Relaxed structures from a DFT study of Pd on Cu's site at the top of the slip by 1/6[11-2] on (111) in Cu (Fm-3m)

They can include metastable forms and reference structures, such as a clean host or a free molecule. Learned potentials proposed many of the starting structures, and made any amorphous part.

A guest at one site (Cu131Pd), relaxed in r2SCAN with the slip held:
132
Lattice="7.5852 -4.3793 0 0 8.7586 0 -0.5942 -0.343 22.775" pbc="T T T"
Cu 6.32 -3.649 0.993
Cu 2.528 -1.459 0.992
Cu 5.057 -1.46 0.993
Cu 1.264 0.73 0.992
Cu 3.793 0.729 0.991
Cu 6.322 0.73 0.993
Cu 0 2.919 0.992
Cu 2.528 2.92 0.991
Cu 5.056 2.919 0.992
Cu 1.264 5.11 0.993
Cu 3.793 5.11 0.993
Cu 0 7.298 0.993
Cu 5.057 -2.919 3.06
Cu 1.263 -0.73 3.054
Cu 3.793 -0.73 3.053
Cu 6.323 -0.731 3.056
Cu -0.001 1.459 3.054
Cu 2.528 1.46 3.052
Cu 5.057 1.459 3.052
Cu 1.264 3.65 3.053
Cu 3.792 3.65 3.052
Cu 6.319 3.648 3.055
Cu 0.001 5.839 3.06
Cu 2.529 5.841 3.056
Cu 3.793 -2.185 5.122
Cu 6.324 -2.191 5.123
Cu -0.005 -0.003 5.114
Cu 2.529 -0.001 5.113
Cu 5.062 -0.003 5.113
Cu 1.263 2.19 5.113
Cu 3.793 2.19 5.11
Cu 6.318 2.186 5.118
Cu 0.005 4.377 5.122
Cu 2.528 4.385 5.113
Cu 5.052 4.378 5.118
Cu 1.265 6.572 5.123
Cu 6.311 -3.654 7.179
Cu 2.529 -1.452 7.193
Cu 5.062 -1.46 7.187
Cu 1.247 0.72 7.158
Cu 3.81 0.721 7.158
Cu 6.329 0.724 7.18
Cu 0.007 2.916 7.193
Cu 2.529 2.939 7.158
Cu 5.052 2.917 7.18
Cu 1.267 5.114 7.187
Cu 3.791 5.119 7.18
Cu -0.009 7.293 7.179
Cu 5.104 1.463 9.247
Cu 3.819 3.689 9.247
Cu 5.054 -2.914 9.256
Cu 1.231 -0.767 9.251
Cu 3.812 -0.754 9.272
Cu 6.326 -0.731 9.258
Cu -0.049 1.45 9.251
Pd 2.527 1.459 9.283
Cu 6.316 3.646 9.251
Cu 1.253 3.678 9.272
Cu 0.003 5.833 9.256
Cu 2.53 5.844 9.258
Cu 4.47 -1.814 11.395
Cu 6.993 -1.799 11.385
Cu 0.678 0.391 11.375
Cu 5.725 0.386 11.384
Cu 4.453 2.571 11.37
Cu 6.991 2.579 11.376
Cu 0.664 4.778 11.395
Cu 3.197 4.765 11.384
Cu 5.729 4.765 11.376
Cu 1.939 6.956 11.385
Cu 3.211 0.36 11.45
Cu 1.917 2.601 11.45
Cu 6.992 -3.262 13.446
Cu 5.727 3.306 13.442
Cu 0.671 7.686 13.446
Cu 3.201 -1.084 13.47
Cu 5.726 -1.071 13.453
Cu 1.93 1.114 13.468
Cu 4.467 1.121 13.464
Cu 6.987 1.122 13.452
Cu 0.662 3.314 13.47
Cu 3.204 3.308 13.464
Cu 1.935 5.494 13.453
Cu 4.465 5.49 13.452
Cu 5.727 -2.532 15.513
Cu 1.933 -0.345 15.52
Cu 4.463 -0.343 15.522
Cu 6.987 -0.34 15.52
Cu 0.667 1.847 15.52
Cu 3.198 1.846 15.522
Cu 5.728 1.85 15.518
Cu 1.935 4.036 15.522
Cu 4.466 4.036 15.518
Cu 6.991 4.037 15.511
Cu 0.671 6.226 15.513
Cu 3.2 6.221 15.52
Cu 4.463 -1.804 17.58
Cu 6.99 -1.802 17.58
Cu 0.669 0.386 17.58
Cu 3.198 0.386 17.582
Cu 5.726 0.389 17.582
Cu 1.934 2.576 17.582
Cu 4.463 2.577 17.581
Cu 6.992 2.577 17.578
Cu 0.67 4.767 17.58
Cu 3.2 4.765 17.582
Cu 5.728 4.767 17.578
Cu 1.934 6.955 17.58
Cu 6.991 -3.262 19.643
Cu 3.198 -1.073 19.643
Cu 5.727 -1.073 19.642
Cu 1.934 1.116 19.643
Cu 4.462 1.117 19.644
Cu 6.991 1.117 19.643
Cu 0.67 3.307 19.643
Cu 3.198 3.306 19.644
Cu 5.727 3.307 19.641
Cu 1.935 5.496 19.642
Cu 4.463 5.496 19.643
Cu 0.67 7.686 19.643
Cu 5.727 -2.533 21.705
Cu 1.934 -0.343 21.705
Cu 4.463 -0.343 21.706
Cu 6.991 -0.343 21.705
Cu 0.67 1.847 21.705
Cu 3.198 1.847 21.705
Cu 5.727 1.847 21.705
Cu 1.934 4.037 21.706
Cu 4.463 4.036 21.705
Cu 6.991 4.036 21.706
Cu 0.67 6.226 21.705
Cu 3.198 6.226 21.705

A guest at one site (Cu131Pd), relaxed in r2SCAN with the slip held:
132
Lattice="7.5852 -4.3793 0 0 8.7586 0 -0.5942 -0.343 22.775" pbc="T T T"
Cu 6.32 -3.65 0.988
Cu 2.529 -1.46 0.987
Cu 5.059 -1.461 0.99
Cu 1.264 0.73 0.986
Cu 3.793 0.729 0.987
Cu 6.321 0.73 0.994
Cu 0 2.92 0.987
Cu 2.528 2.92 0.987
Cu 5.054 2.918 0.99
Cu 1.264 5.112 0.99
Cu 3.793 5.109 0.994
Cu -0.001 7.299 0.988
Cu 1.264 -0.732 3.045
Cu 3.799 -0.734 3.047
Cu -0.001 1.461 3.045
Cu 2.53 1.46 3.045
Cu 6.314 3.646 3.047
Cu 1.264 3.657 3.047
Cu 5.06 -2.922 3.056
Cu 6.325 -0.731 3.056
Cu 5.054 1.457 3.056
Cu 3.789 3.648 3.056
Cu -0.001 5.843 3.056
Cu 2.529 5.843 3.056
Cu 3.8 -2.193 5.119
Cu 6.325 -2.192 5.124
Cu -0.021 -0.012 5.086
Cu 2.549 -0.012 5.087
Cu 5.064 -0.004 5.119
Cu 1.264 2.214 5.087
Cu 3.788 2.187 5.124
Cu 6.314 2.185 5.118
Cu 0.001 4.387 5.119
Cu 2.528 4.388 5.119
Cu 5.05 4.375 5.118
Cu 1.264 6.574 5.124
Cu 6.283 -3.649 7.191
Cu 2.548 -1.492 7.194
Cu 5.057 -1.46 7.192
Pd 1.264 0.73 7.192
Cu 3.83 0.73 7.192
Cu 6.321 0.729 7.191
Cu 5.056 2.919 7.19
Cu -0.019 2.953 7.194
Cu 2.547 2.953 7.192
Cu 1.265 5.11 7.192
Cu 3.792 5.11 7.191
Cu -0.019 7.266 7.191
Cu 5.048 -2.916 9.265
Cu 1.262 -0.752 9.302
Cu 3.789 -0.727 9.263
Cu 6.315 -0.729 9.27
Cu -0.02 1.469 9.302
Cu 2.553 1.474 9.3
Cu 5.066 1.463 9.265
Cu 1.265 3.645 9.263
Cu 3.8 3.656 9.265
Cu 6.323 3.651 9.257
Cu -0.002 5.83 9.265
Cu 2.526 5.833 9.27
Cu 4.462 -1.802 11.386
Cu 6.986 -1.796 11.401
Cu 0.672 0.388 11.399
Cu 3.2 0.381 11.398
Cu 5.725 0.39 11.389
Cu 1.93 2.58 11.398
Cu 4.46 2.575 11.383
Cu 6.994 2.578 11.381
Cu 0.67 4.765 11.386
Cu 3.2 4.763 11.389
Cu 5.73 4.768 11.381
Cu 1.938 6.948 11.401
Cu 6.991 1.117 13.449
Cu 5.727 3.306 13.447
Cu 4.463 5.496 13.449
Cu 6.99 -3.262 13.455
Cu 3.199 -1.074 13.457
Cu 5.724 -1.071 13.455
Cu 1.934 1.117 13.458
Cu 4.464 1.119 13.455
Cu 0.67 3.307 13.457
Cu 3.2 3.306 13.455
Cu 1.934 5.492 13.455
Cu 0.67 7.685 13.455
Cu 5.726 -2.532 15.515
Cu 1.934 -0.344 15.517
Cu 4.462 -0.342 15.517
Cu 6.99 -0.342 15.515
Cu 0.669 1.847 15.517
Cu 3.199 1.847 15.516
Cu 5.728 1.847 15.514
Cu 1.935 4.035 15.517
Cu 4.463 4.037 15.514
Cu 6.99 4.036 15.514
Cu 0.67 6.225 15.515
Cu 3.199 6.225 15.515
Cu 4.463 -1.803 17.577
Cu 6.991 -1.803 17.578
Cu 0.669 0.386 17.578
Cu 3.198 0.387 17.579
Cu 5.727 0.387 17.578
Cu 1.934 2.576 17.579
Cu 4.463 2.577 17.576
Cu 6.991 2.577 17.578
Cu 0.67 4.766 17.577
Cu 3.199 4.766 17.578
Cu 5.727 4.766 17.578
Cu 1.934 6.955 17.578
Cu 6.991 -3.262 19.639
Cu 3.199 -1.073 19.64
Cu 5.727 -1.073 19.64
Cu 1.934 1.117 19.639
Cu 4.463 1.117 19.64
Cu 6.991 1.117 19.639
Cu 0.67 3.307 19.64
Cu 3.199 3.306 19.64
Cu 5.726 3.306 19.64
Cu 1.934 5.496 19.64
Cu 4.463 5.496 19.639
Cu 0.67 7.686 19.639
Cu 5.727 -2.533 21.702
Cu 1.935 -0.343 21.7
Cu 4.464 -0.343 21.703
Cu 6.991 -0.342 21.703
Cu 0.67 1.847 21.7
Cu 3.198 1.846 21.701
Cu 5.726 1.846 21.703
Cu 1.935 4.037 21.703
Cu 4.462 4.036 21.703
Cu 6.991 4.036 21.7
Cu 0.67 6.227 21.702
Cu 3.199 6.225 21.703

A guest at one site (Cu131Pd), relaxed in r2SCAN with the slip held:
132
Lattice="7.5852 -4.3793 0 0 8.7586 0 -0.5942 -0.343 22.775" pbc="T T T"
Cu 6.319 -3.648 0.981
Cu 2.534 -1.463 0.982
Cu 5.06 -1.461 0.99
Cu 1.266 0.731 0.981
Cu 3.79 0.728 0.99
Cu 6.32 0.733 0.99
Cu 0 2.926 0.982
Cu 2.526 2.919 0.99
Cu 5.051 2.916 0.983
Cu 1.265 5.112 0.99
Cu 3.795 5.107 0.99
Cu 0 7.297 0.981
Cu 1.285 -0.742 3.023
Cu 0 1.483 3.023
Cu 6.3 3.638 3.022
Cu 5.06 -2.921 3.058
Cu 3.799 -0.733 3.053
Cu 6.321 -0.723 3.053
Cu 2.526 1.458 3.058
Cu 5.051 1.456 3.053
Cu 3.786 3.646 3.053
Cu 1.264 3.657 3.053
Cu 0 5.842 3.058
Cu 2.535 5.835 3.053
Cu 3.793 -2.19 5.127
Cu 6.302 -2.156 5.127
Pd 0 0 5.127
Cu 2.567 0 5.127
Cu 5.057 0 5.127
Cu 1.283 2.223 5.127
Cu 3.793 2.19 5.127
Cu 6.302 2.156 5.127
Cu 0 4.379 5.127
Cu 2.528 4.38 5.127
Cu 5.018 4.379 5.127
Cu 1.283 6.536 5.127
Cu 6.301 -3.638 7.232
Cu 2.526 -1.458 7.197
Cu 5.051 -1.456 7.201
Cu 1.285 0.742 7.232
Cu 3.799 0.733 7.201
Cu 6.321 0.723 7.201
Cu 0 2.916 7.197
Cu 2.534 2.924 7.201
Cu 5.059 2.921 7.196
Cu 1.264 5.102 7.201
Cu 3.786 5.113 7.201
Cu 0 7.275 7.232
Cu 5.051 -2.917 9.273
Cu 1.266 -0.73 9.275
Cu 3.791 -0.728 9.266
Cu 6.32 -0.733 9.266
Cu 0 1.461 9.275
Cu 2.535 1.463 9.272
Cu 5.06 1.46 9.265
Cu 1.265 3.647 9.266
Cu 6.319 3.648 9.274
Cu 3.795 3.652 9.265
Cu 0 5.833 9.273
Cu 2.525 5.84 9.266
Cu 4.461 -1.802 11.388
Cu 6.99 -1.802 11.389
Cu 0.67 0.387 11.39
Cu 3.199 0.387 11.388
Cu 5.727 0.386 11.385
Cu 1.935 2.577 11.388
Cu 4.463 2.576 11.385
Cu 6.992 2.576 11.389
Cu 0.67 4.764 11.388
Cu 3.198 4.766 11.385
Cu 5.727 4.767 11.389
Cu 1.935 6.955 11.389
Cu 6.991 -3.262 13.452
Cu 3.198 -1.072 13.451
Cu 5.726 -1.073 13.451
Cu 1.934 1.117 13.451
Cu 4.463 1.116 13.45
Cu 6.991 1.116 13.45
Cu 0.67 3.306 13.451
Cu 3.199 3.307 13.45
Cu 5.726 3.306 13.451
Cu 1.934 5.495 13.451
Cu 4.462 5.496 13.45
Cu 0.67 7.685 13.452
Cu 5.727 -2.533 15.512
Cu 1.934 -0.343 15.513
Cu 4.463 -0.343 15.513
Cu 6.991 -0.343 15.512
Cu 0.67 1.847 15.513
Cu 3.199 1.847 15.511
Cu 5.727 1.847 15.513
Cu 1.934 4.036 15.513
Cu 4.463 4.036 15.513
Cu 6.991 4.036 15.512
Cu 0.67 6.226 15.512
Cu 3.198 6.226 15.512
Cu 4.462 -1.803 17.574
Cu 6.991 -1.803 17.575
Cu 0.67 0.387 17.574
Cu 3.198 0.387 17.574
Cu 5.727 0.387 17.574
Cu 1.934 2.576 17.574
Cu 4.462 2.576 17.575
Cu 6.991 2.576 17.574
Cu 0.67 4.766 17.574
Cu 3.198 4.766 17.574
Cu 5.727 4.766 17.574
Cu 1.934 6.956 17.575
Cu 6.991 -3.262 19.636
Cu 3.199 -1.073 19.637
Cu 5.726 -1.072 19.637
Cu 1.934 1.117 19.636
Cu 4.462 1.116 19.637
Cu 6.991 1.117 19.636
Cu 0.67 3.307 19.637
Cu 3.198 3.307 19.637
Cu 5.727 3.306 19.636
Cu 1.935 5.495 19.637
Cu 4.463 5.496 19.636
Cu 0.67 7.686 19.636
Cu 5.727 -2.532 21.697
Cu 1.935 -0.344 21.698
Cu 4.463 -0.343 21.702
Cu 6.991 -0.341 21.699
Cu 0.67 1.847 21.698
Cu 3.197 1.846 21.699
Cu 5.726 1.846 21.698
Cu 1.934 4.036 21.702
Cu 4.462 4.036 21.698
Cu 6.991 4.036 21.696
Cu 0.671 6.226 21.697
Cu 3.2 6.225 21.699

A guest at one site (Cu131Pd), relaxed in r2SCAN with the slip held:
132
Lattice="7.5852 -4.3793 0 0 8.7586 0 -0.5942 -0.343 22.775" pbc="T T T"
Cu 6.283 -3.649 0.997
Cu 2.548 -1.493 0.997
Cu 5.057 -1.46 0.997
Pd 1.264 0.73 0.997
Cu 3.831 0.73 0.997
Cu 6.321 0.73 0.997
Cu 5.057 2.92 0.997
Cu -0.019 2.953 0.997
Cu 2.548 2.953 0.997
Cu 1.264 5.109 0.997
Cu 3.792 5.109 0.997
Cu -0.019 7.266 0.997
Cu 5.05 -2.916 3.071
Cu 1.264 -0.753 3.102
Cu 3.79 -0.728 3.067
Cu 6.315 -0.726 3.071
Cu -0.02 1.472 3.102
Cu 2.549 1.472 3.102
Cu 5.063 1.463 3.071
Cu 1.264 3.646 3.067
Cu 3.799 3.653 3.071
Cu 6.324 3.651 3.067
Cu 0 5.832 3.071
Cu 2.529 5.832 3.071
Cu 3.79 -2.189 5.135
Cu 6.316 -2.186 5.142
Cu -0.002 -0.001 5.143
Cu 2.53 -0.001 5.143
Cu 5.055 0.002 5.135
Cu 1.264 2.191 5.143
Cu 3.798 2.193 5.142
Cu 6.324 2.191 5.135
Cu -0.001 4.376 5.135
Cu 2.529 4.376 5.135
Cu 5.059 4.381 5.135
Cu 1.264 6.563 5.142
Cu 6.32 -3.649 7.201
Cu 2.528 -1.46 7.201
Cu 5.055 -1.459 7.199
Cu 1.264 0.73 7.202
Cu 3.793 0.731 7.201
Cu 6.321 0.73 7.196
Cu -0.001 2.92 7.201
Cu 2.529 2.92 7.201
Cu 5.059 2.921 7.199
Cu 1.264 5.107 7.199
Cu 3.792 5.109 7.196
Cu 0 7.298 7.201
Cu 5.056 -2.92 9.263
Cu 1.264 -0.73 9.264
Cu 3.792 -0.73 9.263
Cu 6.321 -0.729 9.263
Cu 0 1.46 9.264
Cu 2.529 1.46 9.264
Cu 5.058 1.46 9.263
Cu 1.264 3.649 9.263
Cu 6.321 3.65 9.263
Cu 3.793 3.65 9.263
Cu 0 5.838 9.263
Cu 2.529 5.838 9.263
Cu 4.463 -1.803 11.381
Cu 6.991 -1.803 11.381
Cu 0.67 0.387 11.382
Cu 3.198 0.387 11.382
Cu 5.727 0.387 11.382
Cu 1.934 2.577 11.382
Cu 4.463 2.576 11.38
Cu 6.991 2.577 11.382
Cu 0.67 4.766 11.381
Cu 3.198 4.766 11.382
Cu 5.727 4.766 11.382
Cu 1.934 6.956 11.381
Cu 6.991 -3.262 13.444
Cu 3.199 -1.073 13.445
Cu 5.727 -1.073 13.445
Cu 1.934 1.117 13.444
Cu 4.463 1.117 13.444
Cu 6.991 1.117 13.444
Cu 0.67 3.307 13.445
Cu 3.199 3.306 13.444
Cu 5.726 3.306 13.445
Cu 1.934 5.496 13.445
Cu 4.463 5.496 13.444
Cu 0.67 7.686 13.444
Cu 5.727 -2.533 15.506
Cu 1.935 -0.343 15.505
Cu 4.463 -0.343 15.506
Cu 6.991 -0.342 15.507
Cu 0.67 1.847 15.505
Cu 3.198 1.846 15.506
Cu 5.727 1.846 15.507
Cu 1.934 4.037 15.506
Cu 4.462 4.036 15.507
Cu 6.991 4.036 15.505
Cu 0.67 6.226 15.506
Cu 3.199 6.225 15.507
Cu 4.464 -1.804 17.569
Cu 6.991 -1.802 17.567
Cu 0.67 0.387 17.566
Cu 3.199 0.386 17.567
Cu 5.727 0.387 17.572
Cu 1.934 2.577 17.567
Cu 4.461 2.575 17.568
Cu 6.99 2.576 17.567
Cu 0.67 4.768 17.569
Cu 3.198 4.766 17.572
Cu 5.726 4.765 17.567
Cu 1.935 6.956 17.567
Cu 6.989 -3.262 19.625
Cu 3.204 -1.076 19.627
Cu 5.73 -1.074 19.634
Cu 1.936 1.118 19.625
Cu 4.46 1.115 19.634
Cu 6.99 1.12 19.634
Cu 0.67 3.313 19.627
Cu 3.196 3.305 19.634
Cu 5.721 3.303 19.627
Cu 1.935 5.499 19.634
Cu 4.465 5.494 19.634
Cu 0.67 7.684 19.625
Cu 5.73 -2.534 21.702
Cu 1.955 -0.355 21.667
Cu 4.469 -0.346 21.697
Cu 6.991 -0.336 21.697
Cu 3.196 1.845 21.702
Cu 5.721 1.843 21.698
Cu 0.67 1.87 21.667
Cu 1.934 4.044 21.697
Cu 4.456 4.033 21.698
Cu 6.971 4.024 21.667
Cu 0.67 6.229 21.702
Cu 3.205 6.222 21.697

A guest at one site (Cu131Pd), relaxed in r2SCAN with the slip held:
132
Lattice="7.5852 -4.3793 0 0 8.7586 0 -0.5942 -0.343 22.775" pbc="T T T"
Cu 6.327 -3.645 1.006
Cu 2.528 -1.467 1.006
Cu 5.057 -1.467 1.006
Cu 1.267 0.731 1.001
Cu 3.793 0.706 1.037
Cu 6.318 0.731 1.002
Cu -0.006 2.923 1.006
Cu 2.508 2.931 1.037
Cu 5.077 2.931 1.037
Cu 1.258 5.113 1.006
Cu 3.793 5.106 1.002
Cu 0.007 7.302 1.006
Cu 5.057 -2.922 3.07
Cu 1.267 -0.729 3.07
Cu 3.793 -0.736 3.077
Cu 6.318 -0.729 3.07
Cu 0.002 1.462 3.07
Cu 2.527 1.459 3.078
Cu 5.058 1.459 3.078
Cu 1.259 3.653 3.077
Cu 3.793 3.651 3.078
Cu 6.327 3.653 3.077
Cu -0.002 5.841 3.07
Cu 2.528 5.836 3.07
Cu 3.793 -2.192 5.135
Cu 6.321 -2.19 5.132
Cu 0.002 0.001 5.135
Cu 2.529 -0.001 5.136
Cu 5.057 -0.001 5.137
Cu 1.264 2.19 5.136
Cu 3.793 2.19 5.138
Cu 6.321 2.19 5.136
Cu -0.002 4.38 5.135
Cu 2.528 4.379 5.137
Cu 5.058 4.379 5.136
Cu 1.264 6.569 5.132
Cu 6.321 -3.649 7.196
Cu 2.528 -1.46 7.196
Cu 5.057 -1.46 7.196
Cu 1.265 0.73 7.197
Cu 3.792 0.73 7.198
Cu 6.321 0.73 7.197
Cu -0.001 2.92 7.196
Cu 2.528 2.92 7.198
Cu 5.057 2.92 7.198
Cu 1.264 5.11 7.196
Cu 3.793 5.109 7.197
Cu 0.001 7.299 7.196
Cu 5.057 -2.919 9.26
Cu 1.264 -0.73 9.26
Cu 3.792 -0.73 9.26
Cu 6.321 -0.73 9.26
Cu 0 1.46 9.26
Cu 2.528 1.46 9.261
Cu 5.057 1.46 9.26
Cu 1.264 3.65 9.26
Cu 3.792 3.65 9.26
Cu 6.321 3.65 9.259
Cu 0 5.839 9.26
Cu 2.529 5.839 9.26
Cu 4.462 -1.803 11.378
Cu 6.991 -1.803 11.378
Cu 0.67 0.387 11.379
Cu 3.199 0.387 11.378
Cu 5.727 0.387 11.379
Cu 1.934 2.577 11.378
Cu 4.463 2.577 11.378
Cu 6.991 2.577 11.378
Cu 0.67 4.766 11.378
Cu 3.199 4.767 11.379
Cu 5.727 4.766 11.378
Cu 1.934 6.956 11.378
Cu 6.99 -3.262 13.442
Cu 3.198 -1.073 13.441
Cu 5.727 -1.074 13.442
Cu 1.934 1.117 13.44
Cu 4.463 1.117 13.44
Cu 6.992 1.117 13.442
Cu 0.67 3.306 13.441
Cu 3.198 3.307 13.44
Cu 5.726 3.306 13.441
Cu 1.934 5.497 13.442
Cu 4.463 5.497 13.442
Cu 0.67 7.685 13.442
Cu 5.727 -2.533 15.506
Cu 1.933 -0.343 15.502
Cu 4.463 -0.343 15.502
Cu 6.993 -0.344 15.503
Cu 0.669 1.846 15.502
Cu 3.198 1.847 15.501
Cu 5.727 1.846 15.502
Cu 1.934 4.037 15.502
Cu 4.462 4.037 15.502
Cu 6.989 4.035 15.503
Cu 0.67 6.226 15.506
Cu 3.198 6.228 15.503
Cu 4.463 -1.8 17.569
Cu 6.993 -1.805 17.569
Cu 0.664 0.384 17.562
Cu 3.198 0.385 17.56
Cu 5.732 0.384 17.561
Cu 1.933 2.577 17.56
Cu 4.464 2.577 17.56
Cu 6.989 2.574 17.569
Cu 0.673 4.765 17.569
Cu 3.198 4.772 17.561
Cu 5.724 4.765 17.569
Cu 1.934 6.959 17.569
Cu 6.984 -3.266 19.632
Cu 3.198 -1.07 19.637
Cu 5.733 -1.077 19.632
Cu 1.914 1.105 19.601
Cu 4.483 1.105 19.602
Cu 6.997 1.113 19.632
Cu 0.673 3.305 19.637
Cu 3.198 3.33 19.602
Cu 5.724 3.305 19.637
Cu 1.934 5.503 19.632
Cu 4.463 5.503 19.632
Cu 0.664 7.682 19.632
Cu 5.727 -2.533 21.707
Cu 1.915 -0.376 21.706
Cu 4.482 -0.376 21.707
Cu 6.991 -0.343 21.707
Cu 0.632 1.847 21.706
Pd 3.198 1.847 21.707
Cu 5.765 1.847 21.707
Cu 6.991 4.036 21.707
Cu 1.915 4.07 21.707
Cu 4.482 4.07 21.707
Cu 0.67 6.226 21.707
Cu 3.198 6.226 21.707
